Relaxed point defects in MgLi2GeSe4 (P21)

Each is one defect in a periodic cell, named by the atoms that it adds and removes. Nearby atoms may have rearranged, and its site needn't be the most stable one. Unless it was free, the lattice is the bulk crystal's, which may come from another functional.

Se in place of one Li atom (Ge6Li11Mg6Se25, charge +3), loosely relaxed in r2SCAN+rVV10:
48
Lattice="7.0074 -6.6333 -0.0117 -0.057 -6.6333 8.2997 -6.9504 -6.6333 -8.288" pbc="T T T"
Ge -1.353 -13.16 -6.184
Se -1.227 -10.835 -6.22
Se -6.086 -7.482 -6.234
Se -2.471 -13.964 -4.352
Se -2.076 -7.411 -4.357
Li -2.097 -9.949 -4.096
Se -4.71 -7.122 -4.028
Se 2.366 -11.148 -3.875
Se -4.634 -10.061 -3.909
Se 1.495 -7.822 -2.251
Li -1.308 -13.3 -2.228
Li -0.805 -6.62 -2.184
Se -0.993 -10.818 -2.071
Se -0.961 -4.099 -2.137
Ge 1.229 -10.135 -1.95
Ge -5.848 -9.853 -1.91
Se 1.106 -14.067 -1.734
Mg -2.305 -16.65 -0.094
Mg 4.848 -9.934 -0.071
Se -2.14 -7.33 -0.071
Se 2.228 -4.071 -0.09
Se -2.396 -14.028 0.027
Mg -4.834 -13.247 -0.03
Se -4.687 -10.669 -0.016
Mg -2.205 -9.895 -0.047
Se 4.783 -7.327 0.017
Mg 2.238 -6.701 -0.034
Se 2.332 -10.637 0.079
Mg 2.484 -13.168 0.31
Ge -1.223 -13.181 1.9
Se 0.874 -14.219 2.011
Se -1.205 -10.869 2.054
Se 5.607 -10.908 2.133
Se 1.036 -7.281 2.144
Ge -1.221 -6.628 2.053
Li 0.966 -3.538 2.106
Li 1.101 -16.799 2.228
Li 1.147 -9.843 2.354
Se 4.551 -14.182 3.773
Li 2.224 -13.255 3.972
Li -2.277 -10.042 4.133
Li 2.202 -6.249 4.122
Li 4.651 -9.83 4.17
Se 2.363 -10.8 4.369
Li 5.813 -13.399 5.904
Se 5.984 -10.744 6.14
Se 1.204 -7.553 6.125
Ge 1.195 -9.927 6.151

Se in place of one Li atom (Ge6Li11Mg6Se25, charge -1), loosely relaxed in r2SCAN+rVV10:
48
Lattice="7.0074 -6.6333 -0.0117 -0.057 -6.6333 8.2997 -6.9504 -6.6333 -8.288" pbc="T T T"
Ge -1.155 -13.237 -6.141
Se -1.155 -10.867 -6.128
Se -5.937 -7.397 -6.1
Se -2.431 -7.498 -4.478
Se -2.312 -14.091 -4.318
Li -2.22 -9.958 -4.067
Li -4.704 -6.498 -4.103
Se -4.596 -10.713 -3.883
Se 2.441 -10.641 -3.87
Li -1.185 -6.693 -2.481
Li -1.055 -13.369 -2.228
Se -0.948 -10.824 -2.056
Se 1.315 -14.164 -2.038
Ge -5.742 -9.906 -2.029
Ge 1.235 -9.922 -2.028
Se 1.049 -7.585 -1.953
Se -0.829 -4.251 -2.001
Se -2.285 -7.314 -0.236
Mg 4.822 -9.857 -0.127
Mg -2.131 -16.623 -0.042
Se -2.278 -14.005 -0.007
Se -4.673 -10.639 0.02
Se 2.321 -10.626 0.009
Mg -2.194 -9.927 -0.023
Se 2.382 -4.05 -0.008
Mg -4.774 -13.263 0.079
Mg 2.241 -13.239 0.134
Se 4.784 -7.302 0.1
Mg 2.301 -6.651 0.051
Ge -1.177 -6.535 1.756
Ge -1.273 -13.245 2.053
Se 0.976 -7.387 2.13
Se -1.255 -4.21 2.064
Se 0.974 -13.933 2.24
Se -1.397 -10.882 2.198
Li 1.145 -16.533 2.277
Li 1.002 -9.997 2.257
Li 1.149 -3.339 2.252
Se -2.776 -7.683 3.054
Li 4.777 -9.993 4.253
Li 2.236 -6.598 4.266
Se 2.339 -10.662 4.351
Li 2.359 -13.168 4.513
Li -2.215 -9.779 4.506
Se 4.686 -13.911 5.309
Se 6.094 -10.853 6.237
Ge 1.273 -9.894 6.262
Se 1.114 -7.577 6.295

Se in place of one Li atom (Ge6Li11Mg6Se25, charge -3), loosely relaxed in r2SCAN+rVV10:
48
Lattice="7.0074 -6.6333 -0.0117 -0.057 -6.6333 8.2997 -6.9504 -6.6333 -8.288" pbc="T T T"
Ge -1.064 -13.244 -6.289
Se -1.372 -10.866 -6.266
Se -5.802 -7.22 -6.126
Se -2.136 -14.017 -4.349
Se -4.79 -10.973 -3.951
Se 2.014 -10.385 -4.037
Li -2.427 -10.181 -4.011
Se -1.723 -7.774 -3.967
Se -3.383 -5.986 -3.699
Li -0.638 -13.307 -2.476
Se 1.674 -14.406 -2.414
Se -1.019 -4.108 -2.152
Ge -5.856 -10.059 -2.055
Ge 1.073 -9.739 -2.046
Se 1.292 -7.38 -1.951
Li -1.094 -6.567 -1.962
Se -1.03 -10.797 -1.936
Se -2.267 -14.155 -0.74
Mg -2.284 -16.588 -0.204
Mg 2.138 -13.27 -0.191
Se 2.244 -10.648 -0.127
Mg 4.731 -10.019 -0.086
Mg -4.573 -13.402 -0.021
Se -4.767 -10.81 -0.001
Se 4.666 -7.436 0.038
Se 2.217 -3.991 0.045
Mg -2.33 -9.936 0.087
Se -2.323 -7.322 0.111
Mg 2.255 -6.569 0.216
Se 0.885 -13.959 1.848
Li 0.881 -16.463 2.009
Ge -1.573 -13.326 1.955
Se -1.217 -10.794 2.12
Se -1.338 -4.241 2.134
Li 1.09 -10.023 2.214
Se 0.941 -7.438 2.195
Ge -1.303 -6.629 2.171
Li 1.039 -3.173 2.357
Se 4.49 -14.119 3.93
Li 2.041 -13.284 3.993
Li -2.495 -10.097 4.091
Li 2.345 -6.81 4.247
Li 4.693 -9.881 4.276
Se 2.311 -10.728 4.421
Li 5.678 -13.49 6.05
Se 5.897 -11.018 6.162
Se 1.035 -7.571 6.24
Ge 1.129 -9.915 6.261

Se in place of one Li atom (Ge6Li11Mg6Se25, charge +2, atomic moments summing to 0.6 μB), relaxed in r2SCAN+rVV10:
48
Lattice="7.0074 -6.6333 -0.0117 -0.057 -6.6333 8.2997 -6.9504 -6.6333 -8.288" pbc="T T T"
Se -6.121 -7.625 -6.266
Ge -1.32 -13.241 -6.157
Se -1.208 -10.891 -6.152
Se -4.36 -6.056 -4.947
Se -2.324 -7.266 -4.37
Se -2.365 -14.06 -4.29
Li -2.371 -9.914 -4.134
Se 2.461 -10.419 -3.99
Se -4.615 -10.871 -3.86
Li -0.979 -13.398 -2.261
Se 1.399 -14.286 -2.234
Se -0.976 -10.807 -2.199
Ge -5.771 -9.994 -2.051
Se 1.236 -7.595 -2.126
Ge 1.174 -9.937 -1.968
Li -1.103 -6.629 -2.026
Se -0.961 -4.131 -2.043
Se 2.295 -10.752 -0.061
Mg -2.253 -9.996 -0.121
Mg -2.236 -16.648 -0.037
Se -2.265 -14.016 0.032
Mg 2.195 -13.366 -0.01
Se -4.739 -10.704 0.015
Mg 4.778 -9.957 -0.021
Se 2.268 -4.036 0.039
Mg -4.759 -13.279 0.063
Se -2.326 -7.412 0.073
Se 4.677 -7.358 0.069
Mg 2.177 -6.627 0.059
Ge -1.169 -13.16 1.953
Se -1.199 -10.832 2.028
Li 1.031 -16.566 2.089
Se 0.925 -7.46 2.106
Ge -1.29 -6.663 2.102
Se -1.366 -4.307 2.15
Se 0.979 -14.044 2.151
Li 1.183 -10.008 2.262
Li 1.035 -3.614 2.354
Se 4.579 -14.08 3.961
Li 2.259 -13.179 4.146
Li 2.175 -6.721 4.14
Li -2.027 -9.896 4.179
Li 4.687 -9.931 4.213
Se 2.331 -10.73 4.438
Li 5.856 -13.34 6.096
Se 5.969 -10.774 6.189
Se 1.192 -7.595 6.245
Ge 1.195 -9.943 6.286

Se in place of one Mg atom (Ge6Li12Mg5Se25, charge +2), relaxed in r2SCAN+rVV10:
48
Lattice="7.0074 -6.6333 -0.0117 -0.057 -6.6333 8.2997 -6.9504 -6.6333 -8.288" pbc="T T T"
Ge -1.273 -13.214 -6.328
Se -1.202 -10.887 -6.21
Se -6.015 -7.492 -6.225
Se -2.225 -14.134 -4.453
Se -2.331 -7.433 -4.401
Li -2.224 -9.893 -4.132
Li -4.673 -6.6 -4.128
Se 2.412 -10.761 -3.879
Se -4.592 -10.681 -3.891
Li -1.077 -13.2 -2.398
Li -1.104 -6.701 -2.245
Se 1.215 -14.175 -2.06
Se -0.98 -10.71 -2.136
Ge -5.816 -9.891 -2.11
Ge 1.243 -9.918 -2.073
Se 1.264 -7.56 -2.092
Se -0.985 -4.088 -2.085
Mg -2.217 -16.665 -0.08
Mg -2.173 -9.923 -0.063
Se 4.721 -7.356 -0.06
Se -2.096 -14.035 -0.023
Se 2.232 -10.625 0.006
Se -4.769 -10.542 0.005
Mg 4.727 -9.977 -0.032
Se -4.704 -13.262 0.148
Mg 2.248 -13.214 0.07
Se -2.28 -7.343 0.072
Mg 2.181 -6.762 0.112
Se 2.31 -4.129 0.054
Se 1.008 -14.036 2.141
Ge -1.19 -13.216 2.13
Se -1.326 -10.877 2.114
Ge -1.259 -6.609 2.131
Se -1.302 -4.252 2.116
Se 0.964 -7.412 2.247
Li 1.013 -9.967 2.258
Li 1.076 -3.538 2.263
Li 1.075 -16.584 2.401
Se 4.612 -14.024 3.973
Li 2.401 -6.519 4.134
Li 2.271 -13.153 4.169
Li 4.729 -9.988 4.179
Li -2.321 -9.872 4.183
Se 2.309 -10.598 4.416
Li 5.915 -13.331 6.029
Se 5.99 -10.805 6.16
Ge 1.192 -10.101 6.35
Se 1.378 -7.589 6.354

Se in place of one Mg atom (Ge6Li12Mg5Se25, charge -2), loosely relaxed in r2SCAN+rVV10:
48
Lattice="7.0074 -6.6333 -0.0117 -0.057 -6.6333 8.2997 -6.9504 -6.6333 -8.288" pbc="T T T"
Se -4.697 -7.262 -6.686
Se -1.325 -10.809 -6.279
Ge -1.549 -13.15 -6.153
Se 0.362 -14.235 -5.4
Li -2.316 -9.919 -4.168
Se -1.913 -7.458 -4.227
Li -4.297 -6.724 -4.244
Se 2.344 -10.823 -4.065
Se -4.733 -10.558 -4.094
Li -1.056 -13.384 -2.355
Se -0.983 -10.799 -2.173
Ge 1.242 -10.009 -2.197
Se 1.366 -7.645 -2.178
Se -1.009 -4.069 -2.187
Se 1.394 -14.096 -2.119
Ge -5.749 -9.831 -2.124
Li -0.924 -6.604 -2.12
Se -4.8 -10.903 -0.257
Se 2.264 -4.116 -0.242
Mg -2.332 -16.433 -0.123
Se 2.314 -10.701 -0.124
Mg -2.346 -10.205 -0.075
Mg 4.793 -9.919 -0.116
Mg 2.344 -13.299 0.039
Se -2.217 -7.503 0.023
Se 4.681 -7.325 -0.025
Mg 2.208 -6.663 -0.025
Se -2.146 -13.886 0.072
Li 1.232 -3.131 1.93
Li 1.109 -16.83 1.986
Ge -1.226 -6.635 2.035
Se -1.221 -4.263 2.014
Se 1.164 -14.158 2.082
Ge -1.059 -13.308 2.081
Se -1.183 -10.921 2.073
Li 1.112 -9.937 2.122
Se 1.008 -7.385 2.094
Se 4.743 -14.025 3.956
Li 4.628 -9.792 4.03
Se 4.189 -7.28 3.975
Li 2.354 -13.24 4.086
Li -2.355 -9.932 4.08
Se 2.271 -10.739 4.226
Li 1.902 -6.402 4.255
Li 6.026 -13.155 6.083
Se 5.92 -10.545 6.088
Ge 1.155 -9.819 6.063
Se 1.312 -7.559 6.388

Se in place of one Mg atom (Ge6Li12Mg5Se25, charge +1, atomic moments summing to 0.7 μB), loosely relaxed in r2SCAN+rVV10:
48
Lattice="7.0074 -6.6333 -0.0117 -0.057 -6.6333 8.2997 -6.9504 -6.6333 -8.288" pbc="T T T"
Ge -1.354 -13.205 -6.25
Se -1.221 -10.878 -6.2
Se -6.168 -7.596 -6.144
Se -2.304 -7.414 -4.477
Se -2.305 -14.074 -4.345
Li -4.628 -6.562 -4.242
Li -2.243 -9.876 -4.143
Se 2.389 -10.722 -3.96
Se -4.587 -10.708 -3.877
Li -0.985 -13.185 -2.353
Li -1.089 -6.777 -2.294
Se 1.331 -14.123 -2.164
Se -0.971 -10.675 -2.15
Se -0.928 -17.324 -2.1
Ge 1.258 -9.924 -2.107
Ge -5.729 -9.847 -2.059
Se 1.297 -7.563 -2.099
Se -0.996 -4.198 -2.08
Mg -2.176 -16.526 -0.056
Se -2.002 -13.941 -0.07
Mg -2.187 -9.938 -0.053
Mg 2.275 -13.274 0.035
Se 2.258 -10.668 -0.046
Se -4.715 -10.479 0.005
Mg 4.746 -10.01 -0.038
Se 4.654 -7.387 0.016
Se 2.336 -4.082 0.009
Se -2.227 -7.341 0.078
Mg 2.16 -6.698 0.104
Se -4.897 -13.628 0.196
Se 1.069 -14.004 2.149
Ge -1.139 -13.194 2.053
Se -1.245 -10.843 2.11
Ge -1.242 -6.622 2.147
Se -1.312 -4.263 2.143
Li 1.095 -9.95 2.233
Li 1.086 -16.561 2.262
Se 0.999 -7.374 2.256
Li 1.09 -3.608 2.276
Se 4.661 -14.075 3.994
Li 2.323 -13.177 4.173
Li -2.295 -9.939 4.188
Li 4.726 -9.934 4.204
Li 2.306 -6.544 4.287
Se 2.324 -10.651 4.401
Li 5.726 -13.183 6.111
Ge 1.162 -10.099 6.301
Se 1.074 -7.636 6.397

Se in place of one Mg atom (Ge6Li12Mg5Se25, charge -1, atomic moments summing to 0.6 μB), loosely relaxed in r2SCAN+rVV10:
48
Lattice="7.0074 -6.6333 -0.0117 -0.057 -6.6333 8.2997 -6.9504 -6.6333 -8.288" pbc="T T T"
Se -4.71 -7.414 -7.034
Se -1.251 -10.827 -6.247
Ge -1.488 -13.156 -6.127
Se 0.46 -14.361 -5.559
Se -2.2 -7.375 -4.38
Li -4.592 -6.586 -4.253
Li -2.28 -9.864 -4.181
Se 2.361 -10.723 -4.088
Se -4.678 -10.554 -4.067
Li -1.095 -13.315 -2.316
Se -0.989 -10.753 -2.197
Ge 1.226 -9.963 -2.216
Se 1.266 -7.605 -2.178
Li -1.064 -6.632 -2.22
Se -0.969 -4.074 -2.167
Se 1.312 -14.073 -2.114
Ge -5.742 -9.813 -2.127
Se -4.762 -10.809 -0.247
Se 2.345 -4.242 -0.221
Mg -2.26 -16.509 -0.123
Se 2.301 -10.659 -0.149
Mg -2.329 -10.068 -0.116
Mg 4.806 -9.961 -0.096
Se -2.123 -13.937 -0.002
Mg 2.285 -13.263 0.048
Se 4.728 -7.358 0.024
Mg 2.211 -6.789 0
Se -2.254 -7.427 0.053
Li 1.224 -3.399 1.941
Li 1.139 -16.685 1.973
Ge -1.124 -13.252 2.03
Se -1.227 -10.877 2.029
Se 1.097 -14.072 2.124
Li 1.09 -9.944 2.127
Ge -1.227 -6.634 2.082
Se -1.235 -4.274 2.053
Se 1.008 -7.389 2.161
Se 4.764 -14.022 4.015
Se 4.28 -7.311 3.992
Li 2.375 -13.213 4.133
Li -2.305 -9.916 4.097
Li 4.653 -9.833 4.077
Se 2.282 -10.703 4.238
Li 1.985 -6.391 4.316
Se 5.972 -10.618 6.087
Ge 1.216 -9.914 6.147
Li 6.091 -13.208 6.162
Se 1.428 -7.622 6.541

Li in place of one Se atom (Ge6Li13Mg6Se23, charge +1), relaxed in r2SCAN+rVV10:
48
Lattice="7.0074 -6.6333 -0.0117 -0.057 -6.6333 8.2997 -6.9504 -6.6333 -8.288" pbc="T T T"
Se -6.065 -7.315 -6.195
Ge -1.298 -13.21 -6.137
Se -1.325 -10.835 -6.106
Se -2.429 -14.054 -4.313
Li -4.762 -7.886 -4.191
Se -2.366 -7.187 -4.22
Se -4.73 -10.529 -3.981
Li -2.261 -9.817 -3.967
Li -2.884 -4.606 -3.988
Ge 1.476 -10.118 -2.427
Li -1.24 -13.231 -2.208
Se -0.891 -10.754 -2.133
Ge -5.903 -9.883 -2.06
Se 1.342 -7.672 -2.131
Li -0.925 -6.667 -2.138
Se -1.087 -4.044 -2.056
Se 1.101 -14.164 -2.043
Se -4.713 -10.652 -0.122
Se 2.247 -10.703 -0.099
Mg -2.172 -9.923 -0.15
Mg -2.317 -16.619 0
Mg -4.882 -13.229 0.025
Se -2.317 -7.333 0.001
Se 2.202 -4.127 -0.022
Se -2.398 -14.013 0.113
Mg 2.195 -13.248 0.067
Mg 4.666 -9.942 0.055
Se 4.648 -7.335 0.113
Mg 2.123 -6.786 0.058
Li 0.916 -16.552 1.895
Li 0.982 -10.072 1.949
Se 0.896 -14.027 2.147
Ge -1.317 -13.217 2.098
Ge -1.362 -6.629 2.086
Li 0.933 -3.292 2.124
Se 5.642 -10.91 2.183
Se -1.501 -10.842 2.163
Se 0.857 -7.474 2.19
Se 4.512 -14.216 3.872
Li -0.507 -9.13 4.087
Li 2.204 -6.464 4.122
Li 2.201 -13.177 4.188
Li 4.525 -9.929 4.206
Se 2.082 -10.662 4.294
Li 5.675 -13.347 6.085
Se 5.876 -10.785 6.217
Se 1.096 -7.585 6.185
Ge 1.129 -9.96 6.289

Li in place of one Se atom (Ge6Li13Mg6Se23, charge +3), loosely relaxed in r2SCAN+rVV10:
48
Lattice="7.0074 -6.6333 -0.0117 -0.057 -6.6333 8.2997 -6.9504 -6.6333 -8.288" pbc="T T T"
Se -6.167 -7.428 -6.265
Ge -1.331 -13.185 -6.134
Se -1.344 -10.82 -6.079
Se -2.5 -14.025 -4.338
Li -4.761 -7.848 -4.302
Se -2.395 -7.037 -4.269
Li -2.446 -4.422 -4.174
Li -2.302 -9.609 -4.064
Se -4.695 -10.518 -4.019
Li -1.273 -13.456 -2.188
Se -1.019 -10.792 -2.155
Se 1.105 -14.181 -2.136
Ge -5.92 -9.905 -2.13
Se 1.265 -7.585 -2.051
Li -1.073 -6.563 -2.146
Se -1.037 -4.014 -2.05
Ge 0.863 -9.738 -1.479
Se 2.406 -10.842 -0.224
Se -4.809 -10.716 -0.147
Mg -2.278 -16.614 -0.008
Mg 2.118 -13.5 0.045
Mg -4.919 -13.296 0.015
Mg -2.373 -9.986 -0.05
Mg 4.844 -9.795 0.04
Se -2.363 -7.401 -0.046
Se -2.397 -14.002 0.107
Se 4.615 -7.25 0.074
Se 2.194 -3.987 0.076
Mg 2.165 -6.566 0.165
Li 0.866 -16.627 1.834
Se -1.145 -10.857 2.001
Ge -1.265 -13.227 2.053
Li 1.319 -10.131 2.054
Se 0.838 -7.509 2.126
Ge -1.422 -6.733 2.055
Se 0.909 -14.138 2.18
Se 5.47 -11.018 2.176
Li 0.78 -3.374 2.217
Se -2.464 -7.763 3.875
Li 2.323 -13.269 4.077
Li -0.284 -9.038 4.067
Li 2.159 -6.419 4.058
Li 4.543 -9.882 4.229
Se 2.189 -10.793 4.422
Li 5.708 -13.348 6.035
Se 1.13 -7.589 6.116
Se 5.865 -10.784 6.172
Ge 1.176 -9.946 6.324

Li in place of one Se atom (Ge6Li13Mg6Se23, charge -1), relaxed in r2SCAN+rVV10:
48
Lattice="7.0074 -6.6333 -0.0117 -0.057 -6.6333 8.2997 -6.9504 -6.6333 -8.288" pbc="T T T"
Se -1.209 -10.917 -6.094
Se -5.848 -7.519 -6.054
Ge -1.056 -13.291 -6.003
Se -2.107 -7.506 -4.207
Se -2.205 -14.013 -4.146
Li -4.516 -6.507 -4.126
Se -4.761 -10.95 -3.97
Li -2.355 -10.124 -3.986
Se 2.206 -10.632 -3.918
Li 1.695 -8.171 -3.89
Se 1.317 -14.303 -2.177
Ge -5.794 -10.028 -2.118
Li -1.211 -6.528 -2.089
Se -0.995 -4.025 -2.097
Li -1.017 -13.421 -2.017
Se -1.045 -10.955 -2.003
Ge 1.025 -9.68 -1.926
Mg 2.586 -6.688 -0.623
Se 2.259 -4.079 -0.189
Mg 2.317 -13.343 -0.074
Se 2.298 -10.788 -0.092
Se -4.803 -10.731 -0.024
Mg -2.297 -10.08 -0.04
Se -2.266 -7.515 -0.026
Mg -2.255 -16.635 0.067
Mg -4.798 -13.312 0.12
Mg 4.766 -10.051 0.08
Se -2.27 -14.025 0.218
Se 4.93 -7.458 0.282
Se 1.192 -7.347 1.47
Li 0.989 -9.854 1.914
Se 1.079 -13.924 2.123
Li 1.062 -16.625 2.174
Ge -1.2 -13.174 2.21
Se 5.482 -11.189 2.223
Ge -1.126 -7.052 2.188
Li 0.865 -3.562 2.229
Se -1.399 -10.825 2.255
Li 3.144 -12.362 3.398
Li 2.25 -7.073 3.821
Se 2.207 -10.191 4.14
Li 4.736 -9.855 4.212
Li -2.61 -9.474 4.503
Se 3.585 -13.773 5.378
Ge 1.154 -9.787 6.161
Se 1.189 -7.431 6.184
Se 5.913 -10.741 6.253
Li 5.805 -13.271 6.355

Li in place of one Se atom (Ge6Li13Mg6Se23, charge -3), relaxed in r2SCAN+rVV10:
48
Lattice="7.0074 -6.6333 -0.0117 -0.057 -6.6333 8.2997 -6.9504 -6.6333 -8.288" pbc="T T T"
Ge -1.104 -13.332 -6.12
Se -1.259 -10.962 -6.141
Se -5.862 -7.434 -6.115
Se -2.201 -7.222 -4.49
Li -4.552 -6.157 -4.309
Se -2.138 -14.133 -4.205
Se 2.388 -10.288 -4.169
Li -2.399 -9.831 -4.133
Se -4.702 -10.762 -3.917
Li -0.98 -12.903 -2.208
Li -0.93 -6.637 -2.248
Se -1.031 -10.365 -2.104
Ge -5.951 -9.746 -2.079
Se 1.512 -13.19 -2.031
Se 1.408 -7.369 -1.966
Se -1.16 -4.109 -1.965
Ge 1.621 -10.648 -1.895
Li 0.261 -8.824 -0.341
Mg -2.125 -16.69 -0.1
Se -2.152 -14.05 -0.072
Mg -2.495 -10.125 -0.08
Mg -4.728 -13.489 -0.035
Se -4.841 -10.948 -0.025
Mg 2.464 -6.433 0.005
Mg 4.412 -10.19 0.072
Se -2.204 -7.446 0.111
Se 2.389 -3.925 0.114
Mg 2.5 -12.783 0.226
Se 4.796 -7.549 0.186
Se -0.96 -10.874 1.814
Se 1.106 -14.189 1.886
Ge -1.043 -13.242 1.919
Se 1.144 -7.471 1.97
Li 1.033 -16.763 2.062
Ge -1.088 -6.642 2.093
Se -1.166 -4.293 2.123
Li 1.153 -3.359 2.319
Li 0.293 -9.225 3.576
Se -2.018 -7.759 3.906
Se 2.167 -10.929 3.964
Li -2.279 -10.628 4.032
Li 2.399 -13.802 4.121
Li 2.418 -6.59 4.107
Li 4.545 -10.107 4.156
Se 5.804 -11.036 6.133
Ge 1.24 -10.27 6.139
Se 1.337 -7.785 6.064
Li -1.041 -6.903 6.153

Li in place of one Se atom (Ge6Li13Mg6Se23, charge +2, atomic moments summing to 0.6 μB), relaxed in r2SCAN+rVV10:
48
Lattice="7.0074 -6.6333 -0.0117 -0.057 -6.6333 8.2997 -6.9504 -6.6333 -8.288" pbc="T T T"
Se -6.088 -7.35 -6.212
Ge -1.3 -13.209 -6.139
Se -1.344 -10.839 -6.103
Se -2.452 -14.05 -4.329
Se -2.352 -7.158 -4.254
Li -4.737 -7.903 -4.236
Li -2.603 -4.579 -4.082
Se -4.717 -10.531 -4.004
Li -2.275 -9.751 -4.021
Li -1.242 -13.338 -2.207
Se 1.119 -14.173 -2.09
Se -1.027 -10.782 -2.107
Ge -5.91 -9.898 -2.096
Se 1.288 -7.59 -2.07
Li -1.008 -6.603 -2.147
Se -1.073 -4.019 -2.061
Ge 1.172 -9.946 -2.046
Se 2.294 -10.754 -0.091
Se -4.757 -10.687 -0.139
Mg -2.282 -9.915 -0.073
Mg -2.304 -16.629 -0.017
Mg -4.886 -13.267 0.023
Mg 2.175 -13.347 0.049
Mg 4.728 -9.887 0.042
Se -2.324 -7.342 -0.016
Se 2.194 -4.069 0.01
Se -2.385 -14.018 0.098
Se 4.641 -7.306 0.094
Mg 2.153 -6.689 0.139
Li 0.857 -16.568 1.807
Li 1.094 -10.063 2.013
Ge -1.274 -13.237 2.062
Se -1.342 -10.857 2.104
Ge -1.384 -6.656 2.081
Se 0.924 -14.079 2.154
Se 5.581 -10.941 2.181
Se 0.848 -7.477 2.192
Li 0.877 -3.31 2.155
Se 4.515 -14.284 3.865
Li -0.438 -9.093 4.085
Li 2.196 -6.448 4.113
Li 2.244 -13.215 4.156
Li 4.532 -9.909 4.214
Se 2.124 -10.713 4.333
Li 5.692 -13.352 6.06
Se 5.872 -10.789 6.186
Se 1.11 -7.586 6.16
Ge 1.151 -9.951 6.291

Li in place of one Ge atom (Ge5Li13Mg6Se24, charge -3), relaxed in r2SCAN+rVV10:
48
Lattice="7.0074 -6.6333 -0.0117 -0.057 -6.6333 8.2997 -6.9504 -6.6333 -8.288" pbc="T T T"
Ge -1.195 -13.28 -6.214
Se -1.307 -10.922 -6.165
Se -5.991 -7.482 -6.186
Se -2.248 -7.531 -4.377
Se -2.278 -14.113 -4.341
Se 2.409 -10.862 -4.17
Li -4.574 -6.581 -4.238
Li -2.329 -10.054 -4.011
Se -4.747 -10.779 -3.945
Li -1.055 -13.169 -2.234
Li 1.237 -9.953 -2.196
Se 1.374 -7.464 -2.175
Li -0.932 -6.728 -2.233
Se 1.332 -14.199 -2.118
Se -1.12 -10.763 -2.087
Se -1.025 -4.061 -2.131
Ge -5.765 -9.917 -2.042
Mg -2.235 -10.061 -0.072
Mg 2.159 -6.66 -0.057
Mg -2.25 -16.583 -0.023
Se 2.287 -10.694 0.04
Mg 4.646 -10.022 -0.044
Se 2.277 -4.023 -0.036
Se -2.269 -13.999 0.064
Mg -4.749 -13.235 0.115
Mg 2.28 -13.163 0.063
Se -4.813 -10.653 0.051
Se -2.255 -7.41 0.074
Se 4.696 -7.376 0.059
Se 1.012 -14.108 2.086
Ge -1.179 -13.264 2.117
Se -1.186 -10.909 2.108
Li 1.167 -9.998 2.125
Se 1.018 -7.402 2.125
Ge -1.217 -6.625 2.088
Se -1.202 -4.254 2.078
Li 1.102 -3.369 2.201
Li 1.012 -16.658 2.364
Se 4.629 -14.022 3.928
Li 2.231 -13.124 4.143
Li -2.456 -9.97 4.065
Li 4.725 -9.976 4.133
Li 2.292 -6.65 4.171
Se 2.303 -10.603 4.34
Li 5.823 -13.326 6.082
Se 5.95 -10.74 6.21
Ge 1.138 -9.926 6.225
Se 1.2 -7.54 6.257

Li in place of one Ge atom (Ge5Li13Mg6Se24, charge -2, atomic moments summing to 0.6 μB), relaxed in r2SCAN+rVV10:
48
Lattice="7.0074 -6.6333 -0.0117 -0.057 -6.6333 8.2997 -6.9504 -6.6333 -8.288" pbc="T T T"
Ge -1.212 -13.278 -6.215
Se -1.271 -10.912 -6.184
Se -5.986 -7.432 -6.175
Se -2.304 -14.129 -4.36
Se -2.36 -7.408 -4.325
Se 2.402 -10.762 -4.184
Li -4.762 -6.566 -4.13
Se -4.69 -10.756 -3.961
Li -2.286 -9.959 -4.044
Li -0.865 -6.77 -2.266
Li -1.113 -13.256 -2.235
Se -0.976 -10.832 -2.216
Se 1.462 -7.571 -2.222
Ge -5.76 -9.932 -2.08
Se -1.013 -4.109 -2.079
Se 1.267 -14.215 -2.04
Li 1.304 -9.984 -1.901
Mg -2.106 -10.049 -0.198
Mg 2.185 -6.676 -0.088
Se 2.28 -4.041 -0.054
Mg -2.248 -16.601 -0.039
Se -4.696 -10.655 -0.047
Mg 4.656 -10.026 0.009
Se -2.226 -7.414 0.027
Se 4.707 -7.384 0.048
Se -2.309 -14.015 0.072
Mg -4.778 -13.24 0.082
Mg 2.284 -13.247 0.134
Se 2.309 -10.774 0.193
Se 0.927 -14.108 2.146
Ge -1.265 -13.255 2.123
Se -1.358 -10.892 2.11
Se 1.028 -7.423 2.085
Ge -1.187 -6.62 2.051
Se -1.152 -4.256 2.089
Li 1.057 -16.665 2.166
Li 1.05 -10.001 2.189
Li 1.14 -3.34 2.192
Se 4.615 -13.972 3.886
Li 2.221 -13.083 4.117
Li 4.715 -9.999 4.122
Li 2.276 -6.646 4.142
Li -2.392 -9.84 4.209
Se 2.273 -10.59 4.338
Li 5.803 -13.321 6.065
Se 5.967 -10.751 6.197
Ge 1.134 -9.914 6.232
Se 1.172 -7.537 6.235

Mg in place of one Se atom (Ge6Li12Mg7Se23, charge +2), relaxed in r2SCAN+rVV10:
48
Lattice="7.0074 -6.6333 -0.0117 -0.057 -6.6333 8.2997 -6.9504 -6.6333 -8.288" pbc="T T T"
Se -6.125 -7.384 -6.226
Ge -1.331 -13.218 -6.13
Se -1.352 -10.843 -6.122
Se -2.472 -14.064 -4.315
Li -4.809 -7.859 -4.215
Se -2.485 -6.919 -4.194
Se -4.68 -10.493 -4.001
Li -2.221 -9.717 -3.997
Mg -2.851 -4.129 -3.957
Ge 1.611 -10.104 -2.387
Se -0.748 -10.766 -2.268
Li -1.253 -13.248 -2.232
Ge -5.883 -9.896 -2.081
Se 1.37 -7.697 -2.149
Li -0.932 -6.743 -2.123
Se 1.076 -14.179 -2.05
Se -1.105 -4.123 -1.95
Mg -2.1 -9.979 -0.266
Se -4.656 -10.665 -0.162
Se 2.262 -10.759 -0.093
Mg -2.324 -16.618 -0.017
Mg -4.93 -13.229 0.032
Se -2.354 -7.405 0.002
Mg 2.127 -6.774 0.044
Se 2.185 -4.126 -0.006
Se -2.432 -13.998 0.124
Mg 2.149 -13.316 0.074
Se 4.616 -7.375 0.129
Mg 4.666 -9.972 0.171
Li 0.836 -16.544 1.724
Li 1.041 -10.06 1.952
Ge -1.35 -13.188 2.092
Se -1.448 -10.801 2.107
Ge -1.39 -6.751 2.079
Se 0.841 -14.049 2.182
Se 0.867 -7.482 2.177
Li 0.868 -3.359 2.157
Se 5.576 -11.045 2.28
Se 4.509 -14.387 3.918
Li -0.21 -8.91 4.093
Li 2.199 -6.415 4.118
Li 2.228 -13.197 4.173
Se 2.058 -10.682 4.318
Li 4.505 -9.929 4.266
Li 5.642 -13.372 6.145
Se 5.899 -10.814 6.225
Se 1.066 -7.601 6.173
Ge 1.119 -9.971 6.312
